Relaxed structures: P-6c2 BaTiSi3O9(0001) on F-43m GaAs(111)A

4 cells of BaTiSi3O9(0001) on 12 of GaAs(111)A, with [2-1-10] along [2-1-1]; the film is strained by +4.4% and +4.4% in the plane and −3.2% along its normal. The learned potential PET-MAD placed the film on the substrate, for up to three pairs of terminations. DFT then relaxed up to 6 Å on each side of the interface, with the rest of the substrate held and the rest of the film rigid, and the same atoms of each slab alone.

The interface (84 As, 16 Ba, 84 Ga, 144 O, 48 Si and 16 Ti atoms), relaxed in r2SCAN+rVV10:
392
Lattice="11.9848 6.9194 0 -11.9848 6.9194 0 0 0 56" pbc="T T F"
As -3.939 2.331 7.196
As -0.046 2.33 7.198
As -1.993 5.704 7.193
As 5.997 5.704 7.193
As -4.041 9.249 7.198
As 3.949 9.249 7.198
As -7.934 9.25 7.196
As 0.056 9.25 7.196
As 2.002 12.624 7.193
Ga 2.004 2.982 8.292
Ga -1.993 3.459 8.273
Ga -11.567 7.151 8.295
Ga -8.395 7.15 8.292
Ga -3.577 7.151 8.295
Ga -0.405 7.151 8.292
Ga 4.413 7.151 8.295
Ga 7.585 7.151 8.292
Ga -1.991 9.901 8.292
Ga 5.999 9.901 8.292
Ga -5.988 10.379 8.273
Ga 2.002 10.379 8.273
As -5.99 3.481 10.701
As -1.996 3.458 10.727
As 2 3.481 10.701
As -7.972 6.909 10.705
As -4.01 6.908 10.704
As 0.018 6.909 10.705
As 3.979 6.908 10.704
As 8.008 6.909 10.705
As -5.991 10.378 10.727
As -1.995 10.4 10.701
As 1.999 10.378 10.727
As -0.016 13.827 10.704
Ga -1.997 1.17 11.525
Ga 1.998 1.155 11.529
Ga -3.979 4.605 11.526
Ga -0.015 4.605 11.525
Ga 4.011 4.605 11.526
Ga 7.975 4.605 11.525
Ga -5.992 8.089 11.525
Ga -1.997 8.075 11.529
Ga 1.998 8.089 11.525
Ga 5.993 8.075 11.529
Ga 0.016 11.524 11.526
Ga 3.98 11.525 11.525
As -1.997 1.153 13.983
As 1.997 1.153 13.983
As -7.99 4.613 13.983
As -3.995 4.613 13.983
As 0 4.613 13.983
As 3.995 4.613 13.983
As 7.99 4.613 13.983
As -5.992 8.073 13.983
As -1.998 8.073 13.983
As 1.997 8.073 13.983
As 5.992 8.073 13.983
As 0 11.532 13.983
Ga -3.995 2.306 14.798
Ga 0 2.307 14.798
Ga 3.995 2.306 14.798
Ga -9.987 5.766 14.798
Ga -5.992 5.766 14.798
Ga -1.998 5.766 14.798
Ga 1.997 5.766 14.798
Ga 5.992 5.766 14.798
Ga 9.987 5.766 14.798
Ga -3.995 9.226 14.798
Ga 0 9.226 14.798
Ga 3.995 9.226 14.798
As -3.995 2.306 17.245
As 0 2.307 17.245
As 3.995 2.306 17.245
As -9.987 5.766 17.245
As -5.992 5.766 17.245
As -1.998 5.766 17.245
As 1.997 5.766 17.245
As 5.992 5.766 17.245
As 9.987 5.766 17.245
As -3.995 9.226 17.245
As 0 9.226 17.245
As 3.995 9.226 17.245
Ga 0 0 18.06
Ga -5.992 3.46 18.06
Ga -1.998 3.46 18.06
Ga 1.997 3.46 18.06
Ga 5.992 3.46 18.06
Ga -7.99 6.919 18.06
Ga -3.995 6.919 18.06
Ga 0 6.919 18.06
Ga 3.995 6.919 18.06
Ga 7.99 6.919 18.06
Ga -1.998 10.379 18.06
Ga 1.997 10.379 18.06
As 0 0 20.507
As -5.992 3.46 20.507
As -1.998 3.46 20.507
As 1.997 3.46 20.507
As 5.992 3.46 20.507
As -7.99 6.919 20.507
As -3.995 6.919 20.507
As 0 6.919 20.507
As 3.995 6.919 20.507
As 7.99 6.919 20.507
As -1.998 10.379 20.507
As 1.997 10.379 20.507
Ga -1.997 1.153 21.322
Ga 1.997 1.153 21.322
Ga -7.99 4.613 21.322
Ga -3.995 4.613 21.322
Ga 0 4.613 21.322
Ga 3.995 4.613 21.322
Ga 7.99 4.613 21.322
Ga -5.992 8.073 21.322
Ga -1.998 8.073 21.322
Ga 1.997 8.073 21.322
Ga 5.992 8.073 21.322
Ga 0 11.532 21.322
As -1.997 1.153 23.768
As 1.997 1.153 23.768
As -7.99 4.613 23.768
As -3.995 4.613 23.768
As 0 4.613 23.768
As 3.995 4.613 23.768
As 7.99 4.613 23.768
As -5.992 8.073 23.768
As -1.998 8.073 23.768
As 1.997 8.073 23.768
As 5.992 8.073 23.768
As 0 11.532 23.768
Ga 2.004 12.677 24.347
Ga 7.98 9.226 24.472
Ga -0.024 2.316 24.637
Ga 3.996 2.315 24.558
Ga -5.988 5.763 24.603
Ga -1.976 5.784 24.565
Ga 1.966 5.777 24.592
Ga 6.018 5.751 24.591
Ga -3.975 9.229 24.639
Ga 3.977 9.231 24.568
Ga -1.995 12.678 24.66
Ga -0.009 9.216 24.755
As -9.936 5.759 26.722
As -4.018 2.326 26.842
As 3.958 2.401 27.032
As 6.081 5.777 27.005
As -1.829 5.891 26.988
As 1.967 5.881 27.011
As 3.915 9.268 27.006
As -0.064 2.39 27.137
As -5.914 5.699 27.133
As -3.95 9.266 27.136
As -1.94 12.627 27.175
Ga -7.929 6.96 27.3
As -0.106 9.22 27.412
Ga -11.849 6.934 27.624
Ga 4.048 6.961 27.736
Ga -2.16 3.617 27.764
Ga 1.951 3.612 27.813
Ga -3.872 6.93 27.79
Ga 8.062 7.029 27.775
Ga 1.943 10.485 27.762
Ga 6.003 3.467 27.872
Ga 5.969 10.209 27.86
Ga 0.095 6.857 28.355
Ga -2.133 10.417 28.391
As -3.724 4.304 29.545
O 8.134 7.571 29.519
O 1.823 3.569 29.619
O 5.785 9.647 29.591
O -3.673 6.338 29.7
O -5.936 9.999 29.655
O 2.068 11.414 29.654
As -10.574 6.339 29.788
As 4.195 6.098 29.851
Si -0.42 6.435 30.808
O 2.468 8.998 30.849
Si -2.543 10.961 30.841
Si 8.656 6.972 30.893
O -7.398 8.107 30.86
O -0.993 4.891 31.038
O 8.428 5.333 30.966
O 10.318 7.148 30.953
Si -6.695 9.649 31.003
Si 2.373 3.468 31.098
O -1.742 7.471 31.07
Si 5.468 9.821 31.138
Si 2.639 10.619 31.055
Si -3.279 6.927 31.232
Si 3.495 7.706 31.219
Si -8.885 7.554 31.25
O 4.229 10.952 31.263
O -1.01 11.525 31.259
Si -0.446 13.05 31.302
O 3.97 3.625 31.354
O 2.085 1.859 31.543
Si -2.465 4.314 31.48
O 4.835 8.482 31.805
O -4.42 7.784 31.922
O 0.553 6.833 32.028
O -2.855 9.928 32.038
O -5.322 3.358 32.12
O 7.867 7.626 32.147
O 1.562 4.288 32.195
O -3.211 5.594 32.198
O 1.676 11.107 32.234
O -2.467 2.993 32.349
O -8.742 6.434 32.345
O -5.735 10.01 32.261
O 3.174 6.749 32.498
O 0.276 13.58 32.605
Ba 5.737 5.812 32.989
Ba -0.302 9.155 33.196
Ba -6.06 5.761 33.251
Ti 1.771 5.832 33.34
Ti 7.826 9.18 33.338
Ti -4.273 9.269 33.267
Ba -0.101 2.346 33.414
Ti 1.775 12.613 33.491
O -2.835 8.319 34.328
O -4.161 10.856 34.348
O -4.175 3.909 34.387
O 3.157 4.904 34.38
O 0.298 4.977 34.35
O -10.184 7.377 34.412
O 1.66 7.446 34.447
O -5.642 8.369 34.377
O 6.371 8.435 34.366
O 9.217 8.363 34.389
O 0.38 11.74 34.441
O 3.24 11.829 34.394
O 2.309 2.705 35.704
O 4.881 3.349 35.702
Si 3.347 3.994 35.703
O -1.84 4.261 35.701
Si -3.475 4.513 35.704
Si -0.514 5.266 35.702
O -3.683 6.165 35.704
O 8.302 6.165 35.704
O -1.111 6.809 35.702
O 10.874 6.809 35.702
Si -2.646 7.454 35.703
Si 9.339 7.454 35.703
O -7.833 7.721 35.701
O 4.152 7.721 35.701
Si -9.467 7.973 35.704
Si 2.518 7.973 35.704
Si -6.506 8.726 35.702
Si 5.479 8.726 35.702
O 2.309 9.624 35.704
O 4.881 10.268 35.702
Si 3.347 10.914 35.703
O -1.84 11.181 35.701
Si -3.475 11.433 35.704
Si -0.514 12.185 35.702
O -4.227 3.946 37.014
O 0.351 4.901 37.015
O 3.229 4.928 37.013
O -10.219 7.405 37.014
O 1.765 7.405 37.014
O -5.642 8.361 37.015
O -2.763 8.388 37.013
O 6.343 8.361 37.015
O 9.222 8.388 37.013
O -4.227 10.865 37.014
O 0.351 11.82 37.015
O 3.229 11.847 37.013
Ba -0.21 2.284 38.072
Ba -6.203 5.743 38.072
Ti 1.782 5.744 38.071
Ba 5.782 5.743 38.072
Ti -4.211 9.203 38.071
Ba -0.21 9.203 38.072
Ti 7.774 9.203 38.071
Ti 1.782 12.663 38.071
O -2.765 3.098 39.129
O 1.768 4.086 39.128
O -8.757 6.557 39.129
O 0.356 6.587 39.13
O 3.227 6.557 39.129
O -4.225 7.546 39.128
O 7.76 7.546 39.128
O -5.637 10.047 39.13
O -2.765 10.017 39.129
O 6.348 10.047 39.13
O 1.768 11.006 39.128
O 0.356 13.506 39.13
O 2.307 1.866 40.439
Si 2.518 3.518 40.439
O 4.153 3.768 40.439
Si -2.649 4.035 40.437
O -1.113 4.678 40.439
O -3.685 5.325 40.439
O 8.299 5.325 40.439
Si -0.513 6.221 40.44
Si -3.475 6.977 40.439
Si 8.51 6.977 40.439
O -1.839 7.228 40.439
O 10.146 7.228 40.439
Si -8.641 7.494 40.437
Si 3.344 7.495 40.437
O -7.105 8.138 40.439
O 4.88 8.138 40.439
O 2.307 8.785 40.439
Si -6.505 9.68 40.44
Si 5.479 9.68 40.44
Si 2.518 10.437 40.439
O 4.153 10.688 40.439
Si -2.649 10.954 40.437
O -1.113 11.598 40.439
Si -0.513 13.14 40.44
O -2.765 3.097 41.746
O 1.765 4.084 41.748
O -8.758 6.557 41.746
O 3.227 6.557 41.746
O -4.227 7.544 41.748
O 7.757 7.544 41.748
O -2.765 10.017 41.746
O 1.765 11.004 41.748
O 0.353 6.59 41.751
O -5.639 10.05 41.751
O 6.345 10.05 41.751
O 0.353 13.509 41.751
Ba -0.207 2.285 42.808
Ba -6.199 5.745 42.808
Ti 1.784 5.745 42.807
Ba 5.785 5.745 42.808
Ti -4.208 9.204 42.807
Ba -0.207 9.204 42.808
Ti 7.777 9.204 42.807
Ti 1.784 12.664 42.807
O -8.711 5.032 43.816
O 3.274 5.032 43.816
O -10.308 7.402 43.837
O 1.677 7.402 43.837
O -4.229 3.872 43.939
O -5.555 8.336 43.927
O 6.43 8.336 43.927
O -2.693 8.412 43.881
O 9.292 8.412 43.881
O -4.229 10.792 43.939
O 0.44 4.901 43.972
O 0.44 11.82 43.972
O 2.299 2.747 44.896
O 2.299 9.666 44.896
O 4.855 3.373 45.006
O -3.639 6.156 45.022
O 8.346 6.156 45.022
O -7.854 7.726 44.984
O 4.131 7.726 44.984
Si -9.471 8.043 45.038
Si 2.513 8.043 45.038
O 4.855 10.292 45.006
Si 3.314 4.035 45.084
O -1.802 4.246 45.148
Si -2.591 7.409 45.131
Si 9.394 7.409 45.131
Si -6.574 8.759 45.093
Si 5.41 8.759 45.093
Si 3.314 10.954 45.084
O -1.802 11.165 45.148
Si -3.425 4.531 45.17
O -1.06 6.789 45.222
O 10.925 6.789 45.222
Si -3.425 11.451 45.17
Si -0.456 5.23 45.279
Si -0.456 12.149 45.279
O 3.138 4.816 46.451
O -10.082 7.632 46.463
O 1.903 7.632 46.463
O -2.793 8.22 46.53
O 9.191 8.22 46.53
O 3.138 11.735 46.451
O -4.069 4.062 46.581
O -5.923 8.462 46.558
O 6.062 8.463 46.558
O -4.069 10.981 46.581
O 0.286 4.869 46.66
O 0.286 11.789 46.66
Ti -4.288 9.208 47.202
Ti 7.697 9.208 47.202
Ba -0.245 2.111 47.348
Ba -0.245 9.03 47.348
Ba -6.976 5.97 47.621
Ba 5.009 5.97 47.621
Ti -10.416 6.144 47.651
Ti 1.569 6.144 47.651
O -11.66 7.022 48.489
O 0.325 7.022 48.489
O -9.046 6.093 48.756
O 2.939 6.093 48.756
O -4.315 9.169 48.838
O 7.67 9.169 48.838

The strained slab of P-6c2 BaTiSi3O9(0001) alone (16 Ba, 144 O, 48 Si and 16 Ti atoms), relaxed in r2SCAN+rVV10:
224
Lattice="11.9848 6.9194 0 -11.9848 6.9194 0 0 0 33.6" pbc="T T F"
Ba 5.065 5.95 7.098
O 2.74 4.501 7.33
O 5.905 3.654 7.443
O 7.485 6.757 7.353
O 3.948 8.581 7.95
O 2.96 11.004 8.025
O 0.107 11.512 8.176
O -3.665 5.067 8.356
O -1.971 7.202 8.401
O -0.965 4.676 8.548
O 10.041 6.541 8.481
Si 8.351 6.644 8.639
O -7.13 8.31 8.617
Si 1.477 10.693 8.63
Si 2.65 3.814 8.714
O 1.371 9.02 8.697
Si 4.192 10.082 8.735
O 2.243 2.073 8.78
Si -6.558 9.929 8.768
O -6.461 3.913 9.046
Si -3.319 6.525 9.041
Si -8.594 7.931 9.061
Si -2.454 4.293 9.166
Si -0.923 6.19 9.22
Si 2.817 8.238 9.156
Si -0.744 12.593 9.166
O 4.113 3.714 9.47
O 8.006 5.275 9.505
O 2.806 6.729 9.63
O -4.515 7.278 9.713
O 1.575 4.29 9.841
O -8.786 6.585 9.817
O 7.913 7.808 9.752
O -2.57 2.929 9.872
O -2.908 9.663 9.881
O 0.35 13.538 9.905
O 0.229 6.825 10.017
O -5.503 9.829 9.985
O 3.52 9.379 10.126
O -2.317 5.703 10.232
O 1.522 11.106 10.181
Si -3.085 11.193 10.343
O -1.531 11.723 10.355
Ba 0.038 2.303 10.803
Ti -4.317 8.809 10.847
Ba -6.33 5.447 11.004
Ti 1.808 5.777 11.034
Ti 7.922 9.024 11.063
Ti 1.745 12.697 11.082
Ba -0.222 9.212 11.183
O -3.828 10.954 11.853
O -4.111 3.957 11.992
O 0.306 4.974 12.02
O -10.168 7.498 12.023
O -2.793 8.288 12.008
O 9.309 8.348 12.033
O 6.417 8.575 12.049
O 3.078 4.937 12.075
O 1.78 7.455 12.064
O -5.621 8.299 12.108
O 3.242 11.91 12.085
O 0.452 11.917 12.159
O 2.323 2.731 13.379
O 4.894 3.375 13.377
Si 3.36 4.02 13.378
O -1.827 4.287 13.376
Si -3.462 4.539 13.379
Si -0.501 5.291 13.378
O -3.67 6.19 13.379
O 8.315 6.19 13.379
O -1.098 6.834 13.377
O 10.887 6.834 13.377
Si -2.632 7.479 13.378
Si 9.353 7.479 13.378
O -7.82 7.747 13.376
O 4.165 7.747 13.376
Si -9.454 7.999 13.379
Si 2.531 7.999 13.379
Si -6.493 8.751 13.378
Si 5.492 8.751 13.378
O 2.323 9.65 13.379
O 4.894 10.294 13.377
Si 3.36 10.939 13.378
O -1.827 11.206 13.376
Si -3.462 11.458 13.379
Si -0.501 12.211 13.378
O -4.214 3.971 14.689
O 0.364 4.927 14.691
O 3.243 4.954 14.689
O -10.206 7.431 14.689
O 1.779 7.431 14.689
O -5.629 8.386 14.691
O -2.75 8.413 14.689
O 6.356 8.386 14.691
O 9.235 8.413 14.689
O -4.214 10.891 14.689
O 0.364 11.846 14.691
O 3.243 11.873 14.689
Ba -0.197 2.309 15.748
Ba -6.189 5.769 15.748
Ti 1.795 5.769 15.746
Ba 5.795 5.769 15.748
Ti -4.197 9.229 15.746
Ba -0.197 9.229 15.748
Ti 7.787 9.229 15.746
Ti 1.795 12.689 15.746
O -2.752 3.123 16.804
O 1.781 4.112 16.803
O -8.744 6.583 16.804
O 0.369 6.612 16.806
O 3.241 6.583 16.804
O -4.211 7.571 16.803
O 7.774 7.571 16.803
O -2.752 10.043 16.804
O -5.624 10.072 16.806
O 6.361 10.072 16.806
O 1.781 11.031 16.803
O 0.369 13.532 16.806
O 2.32 1.891 18.115
Si 2.531 3.543 18.114
O 4.166 3.794 18.114
Si -2.635 4.06 18.113
O -1.1 4.704 18.114
O -3.672 5.351 18.115
O 8.313 5.351 18.115
Si -0.5 6.246 18.116
Si -3.461 7.003 18.114
Si 8.524 7.003 18.114
O -1.826 7.254 18.114
O 10.159 7.254 18.114
Si -8.628 7.52 18.113
Si 3.357 7.52 18.113
O -7.092 8.164 18.114
O 4.893 8.164 18.114
O 2.32 8.811 18.115
Si -6.492 9.706 18.116
Si 5.493 9.706 18.116
Si 2.531 10.463 18.114
O 4.166 10.713 18.114
Si -2.635 10.98 18.113
O -1.1 11.623 18.114
Si -0.5 13.166 18.116
O -2.752 3.123 19.421
O 1.778 4.11 19.424
O -8.745 6.583 19.421
O 0.366 6.615 19.427
O 3.24 6.583 19.421
O -4.214 7.569 19.424
O 7.771 7.569 19.424
O -2.752 10.043 19.421
O -5.626 10.075 19.427
O 6.359 10.075 19.427
O 1.778 11.029 19.424
O 0.366 13.535 19.427
Ba -0.194 2.311 20.483
Ba -6.186 5.77 20.483
Ti 1.798 5.77 20.482
Ba 5.799 5.77 20.483
Ti -4.195 9.23 20.482
Ba -0.194 9.23 20.483
Ti 7.79 9.23 20.482
Ti 1.798 12.69 20.482
O -8.698 5.058 21.491
O 3.287 5.058 21.491
O -10.295 7.428 21.513
O 1.69 7.428 21.513
O -4.215 3.898 21.614
O 0.453 4.927 21.648
O -5.542 8.362 21.602
O -2.68 8.438 21.556
O 6.443 8.362 21.602
O 9.305 8.438 21.556
O -4.216 10.818 21.614
O 0.453 11.846 21.648
O 2.313 2.772 22.571
O 2.313 9.692 22.571
O 4.868 3.398 22.681
O -3.626 6.182 22.697
O 8.359 6.182 22.697
O -7.841 7.751 22.66
O 4.144 7.751 22.66
Si -9.458 8.069 22.713
Si 2.527 8.069 22.713
O 4.868 10.318 22.681
Si 3.327 4.06 22.759
O -1.789 4.271 22.823
Si -3.412 4.557 22.845
Si -2.577 7.434 22.806
Si 9.408 7.434 22.806
Si -6.561 8.784 22.768
Si 5.424 8.784 22.768
Si 3.327 10.979 22.759
O -1.789 11.191 22.823
Si -3.412 11.476 22.845
O -1.047 6.815 22.897
O 10.938 6.815 22.897
Si -0.443 5.255 22.955
Si -0.443 12.175 22.955
O 3.151 4.841 24.127
O -10.069 7.657 24.138
O 1.916 7.657 24.138
O 3.151 11.761 24.127
O -2.78 8.246 24.205
O 9.205 8.246 24.205
O -5.91 8.488 24.233
O 6.075 8.488 24.233
O -4.056 4.087 24.256
O 0.299 4.895 24.336
O -4.056 11.007 24.256
O 0.299 11.814 24.336
Ti -4.274 9.234 24.877
Ti 7.71 9.234 24.877
Ba -0.232 2.136 25.023
Ba -0.232 9.056 25.023
Ba -6.963 5.996 25.296
Ba 5.022 5.996 25.296
Ti -10.403 6.17 25.326
Ti 1.582 6.17 25.326
O -11.647 7.048 26.164
O 0.338 7.048 26.164
O -9.032 6.119 26.431
O 2.952 6.119 26.431
O -4.302 9.194 26.513
O 7.683 9.194 26.513
